Relaxed crystal structures

Zn3WN4 (Pnma), relaxed in HSE06:
{"group": "Pnma", "cell": {"a": 11.329, "b": 6.568, "c": 5.46}, "sites": [["Zn", "8d", 0.1681, 0.5063, 0.313], ["Zn", "4c", 0.4235, 0.75, 0.1977], ["W", "4c", 0.4141, 0.25, 0.3157], ["N", "8d", 0.3362, 0.0186, 0.2011], ["N", "4c", 0.067, 0.25, 0.2951], ["N", "4c", 0.0871, 0.75, 0.1607]]}

Zn3WN4 (I-42m), relaxed in HSE06:
{"group": "I-42m", "cell": {"a": 4.63, "c": 9.144}, "sites": [["W", "2a", 0, 0, 0], ["Zn", "2b", 0, 0, 0.5], ["Zn", "4d", 0, 0.5, 0.25], ["N", "8i", 0.2322, 0.2322, 0.1178]]}

Mg3WN4 (I-42m), relaxed in HSE06:
{"group": "I-42m", "cell": {"a": 4.717, "c": 9.267}, "sites": [["W", "2a", 0, 0, 0], ["Mg", "2b", 0, 0, 0.5], ["Mg", "4d", 0, 0.5, 0.25], ["N", "8i", 0.2279, 0.2279, 0.116]]}

Mg3WN4 (P63mc), relaxed in HSE06:
{"group": "P6_3mc", "cell": {"a": 6.71, "c": 5.251}, "sites": [["W", "2b", "1/3", "2/3", 0], ["Mg", "6c", 0.8315, 0.1685, 0.9924], ["N", "2b", "1/3", "2/3", 0.3499], ["N", "6c", 0.1795, 0.8205, 0.894]]}

Mg3WN4 (Pnma), relaxed in r2SCAN:
{"group": "Pnma", "cell": {"a": 11.646, "b": 6.755, "c": 5.346}, "sites": [["Mg", "8d", 0.167, 0.5029, 0.3047], ["Mg", "4c", 0.4232, 0.75, 0.2009], ["W", "4c", 0.4142, 0.25, 0.3127], ["N", "8d", 0.3377, 0.022, 0.2038], ["N", "4c", 0.0662, 0.25, 0.2939], ["N", "4c", 0.0878, 0.75, 0.1615]]}

Zn3WN4 (P63mc), relaxed in HSE06:
{"group": "P6_3mc", "cell": {"a": 6.533, "c": 5.314}, "sites": [["W", "2b", "1/3", "2/3", 0], ["Zn", "6c", 0.8334, 0.1666, 1.0009], ["N", "2b", "1/3", "2/3", 0.3464], ["N", "6c", 0.1766, 0.8234, 0.8864]]}

Mg3WN4 (Pmn21), relaxed in HSE06:
{"group": "Pmn2_1", "cell": {"a": 6.684, "b": 5.736, "c": 16.118}, "sites": [["W", "2a", 0, -0.0104, 0], ["W", "2a", 0, 0.6724, 0.6651], ["W", "2a", 0, 0.6681, 0.3304], ["Mg", "2a", 0, 0.0024, 0.4983], ["Mg", "2a", 0, 0.3275, 0.1636], ["Mg", "2a", 0, 0.3305, 0.8313], ["Mg", "4b", 0.2504, 0.4878, -0.0017], ["Mg", "4b", 0.2513, 0.8266, 0.1629], ["Mg", "4b", 0.2491, 0.1681, 0.332], ["N", "2a", 0, -0.0107, 0.1148], ["N", "2a", 0, 0.9791, 0.6279], ["N", "4b", 0.2719, 0.4792, 0.1267], ["N", "2a", 0, 0.6701, 0.7807], ["N", "2a", 0, 0.3598, 0.2941], ["N", "4b", 0.2283, 0.8215, 0.2926], ["N", "2a", 0, 0.6691, 0.4455], ["N", "2a", 0, 0.2963, 0.9622], ["N", "4b", 0.2705, 0.1638, 0.4626]]}

Be3WN4 (Pnma), relaxed in r2SCAN:
{"group": "Pnma", "cell": {"a": 10.114, "b": 5.904, "c": 4.923}, "sites": [["Be", "8d", 0.1701, 0.5099, 0.3367], ["Be", "4c", 0.4163, 0.75, 0.1627], ["W", "4c", 0.4171, 0.25, 0.3323], ["N", "8d", 0.328, 0.9961, 0.2064], ["N", "4c", 0.0873, 0.25, 0.2952], ["N", "4c", 0.0811, 0.75, 0.2176]]}

Be3WN4 (P-3m1), relaxed in r2SCAN:
{"group": "P-3m1", "cell": {"a": 5.869, "c": 5.058}, "sites": [["W", "2d", "1/3", "2/3", 0.3333], ["Be", "6i", 0.1696, 0.8304, 0.8342], ["N", "2d", "1/3", "2/3", 0.7132], ["N", "6i", 0.164, 0.836, 0.2055]]}

Mg3WN4 (Cm), relaxed in HSE06:
{"group": "Cm", "cell": {"a": 37.8, "b": 6.682, "c": 5.732, "beta": 95.12}, "sites": [["W", "2a", 0, 0, 0], ["W", "2a", 0.5702, 0, 0.3797], ["W", "2a", 0.1418, 0, 0.7628], ["W", "2a", 0.7135, 0, 0.1459], ["W", "2a", 0.2854, 0, 0.5294], ["W", "2a", 0.8567, 0, 0.9117], ["W", "2a", 0.4286, 0, 0.2972], ["Mg", "2a", 0.499, 0, 0.006], ["Mg", "2a", 0.07, 0, 0.3806], ["Mg", "2a", 0.6417, 0, 0.7627], ["Mg", "2a", 0.2134, 0, 0.146], ["Mg", "2a", 0.785, 0, 0.5287], ["Mg", "2a", 0.3569, 0, 0.9125], ["Mg", "2a", 0.9283, 0, 0.2885], ["Mg", "4b", -0.0012, 0.2492, 0.4984], ["Mg", "4b", 0.0696, 0.2514, 0.8775], ["Mg", "4b", 0.1416, 0.2497, 0.262], ["Mg", "4b", 0.2134, 0.2499, 0.6458], ["Mg", "4b", 0.2851, 0.2498, 0.0294], ["Mg", "4b", 0.3571, 0.2508, 0.4131], ["Mg", "4b", 0.4288, 0.2499, 0.7981], ["N", "2a", 0.049, 0, 0.0291], ["N", "2a", 0.5545, 0, 0.0629], ["N", "4b", 0.0538, 0.2714, 0.5214], ["N", "2a", 0.6196, 0, 0.4115], ["N", "2a", 0.126, 0, 0.4458], ["N", "4b", 0.1252, 0.2278, 0.9052], ["N", "2a", 0.1913, 0, 0.7951], ["N", "2a", 0.6976, 0, 0.8288], ["N", "4b", 0.197, 0.2724, 0.2889], ["N", "2a", 0.763, 0, 0.1776], ["N", "2a", 0.2693, 0, 0.2126], ["N", "4b", 0.2688, 0.2274, 0.6723], ["N", "2a", 0.335, 0, 0.561], ["N", "2a", 0.8408, 0, 0.5947], ["N", "4b", 0.3405, 0.272, 0.0561], ["N", "2a", 0.906, 0, 0.9406], ["N", "2a", 0.4129, 0, 0.9797], ["N", "4b", 0.4128, 0.2302, 0.4414], ["N", "2a", 0.4775, 0, 0.3282], ["N", "2a", 0.9838, 0, 0.2966], ["N", "4b", 0.4841, 0.2699, 0.838]]}

Mg3WN4 (Pm), relaxed in r2SCAN:
{"group": "Pm", "cell": {"a": 26.829, "b": 6.692, "c": 5.749, "beta": 89.46}, "sites": [["W", "1a", 0, 0, 0], ["W", "1b", 0.0986, 0.5, 0.3338], ["W", "1a", 0.199, 0, 0.6699], ["W", "1b", 0.2997, 0.5, 0.006], ["W", "1a", 0.4003, 0, 0.3419], ["W", "1b", 0.5012, 0.5, 0.6782], ["W", "1a", 0.6011, 0, 0.0137], ["W", "1b", 0.7022, 0.5, 0.3522], ["W", "1a", 0.8015, 0, 0.0074], ["W", "1b", 0.9002, 0.5, 0.3439], ["Mg", "1b", -0.0013, 0.5, 0.0065], ["Mg", "1a", 0.0981, 0, 0.3346], ["Mg", "1b", 0.1988, 0.5, 0.67], ["Mg", "1a", 0.2993, 0, 0.0059], ["Mg", "1b", 0.4, 0.5, 0.3422], ["Mg", "1a", 0.5005, 0, 0.6777], ["Mg", "1b", 0.6013, 0.5, 0.0146], ["Mg", "1a", 0.7015, 0, 0.3439], ["Mg", "1b", 0.8005, 0.5, 0.0146], ["Mg", "1a", 0.8995, 0, 0.3368], ["Mg", "2c", -0.0017, 0.2489, 0.4997], ["Mg", "2c", 0.0977, 0.2514, 0.8321], ["Mg", "2c", 0.1986, 0.2496, 0.1693], ["Mg", "2c", 0.2993, 0.25, 0.5059], ["Mg", "2c", 0.4, 0.25, 0.8419], ["Mg", "2c", 0.5006, 0.2503, 0.1783], ["Mg", "2c", 0.6016, 0.2493, 0.5147], ["Mg", "2c", 0.7019, 0.2504, 0.8525], ["Mg", "2c", 0.8006, 0.2485, 0.5085], ["Mg", "2c", 0.8999, 0.2515, 0.8431], ["N", "1a", 0.0691, 0, 0.997], ["N", "1b", 0.0766, 0.5, 0.0268], ["N", "2c", 0.0756, 0.2708, 0.4868], ["N", "1b", 0.1682, 0.5, 0.3334], ["N", "1a", 0.1767, 0, 0.3626], ["N", "2c", 0.1756, 0.2284, 0.8236], ["N", "1a", 0.2688, 0, 0.6696], ["N", "1b", 0.2773, 0.5, 0.6988], ["N", "2c", 0.2764, 0.2718, 0.1601], ["N", "1b", 0.3695, 0.5, 0.0057], ["N", "1a", 0.3779, 0, 0.0347], ["N", "2c", 0.3771, 0.2282, 0.4962], ["N", "1a", 0.4701, 0, 0.3413], ["N", "1b", 0.4786, 0.5, 0.3713], ["N", "2c", 0.4778, 0.272, 0.8324], ["N", "1b", 0.5711, 0.5, 0.6775], ["N", "1a", 0.5789, 0, 0.7065], ["N", "2c", 0.5784, 0.2286, 0.1691], ["N", "1a", 0.6707, 0, 0.0107], ["N", "1b", 0.6801, 0.5, 0.0446], ["N", "2c", 0.6799, 0.2694, 0.5065], ["N", "1b", 0.7713, 0.5, 0.3518], ["N", "1a", 0.7795, 0, 0.3167], ["N", "2c", 0.7795, 0.2312, 0.8558], ["N", "1a", 0.8704, 0, 0.0021], ["N", "1b", 0.8785, 0.5, 0.0361], ["N", "2c", 0.8784, 0.2683, 0.4978], ["N", "1b", 0.969, 0.5, 0.3429], ["N", "1a", 0.9775, 0, 0.3081], ["N", "2c", 0.9778, 0.2309, 0.848]]}
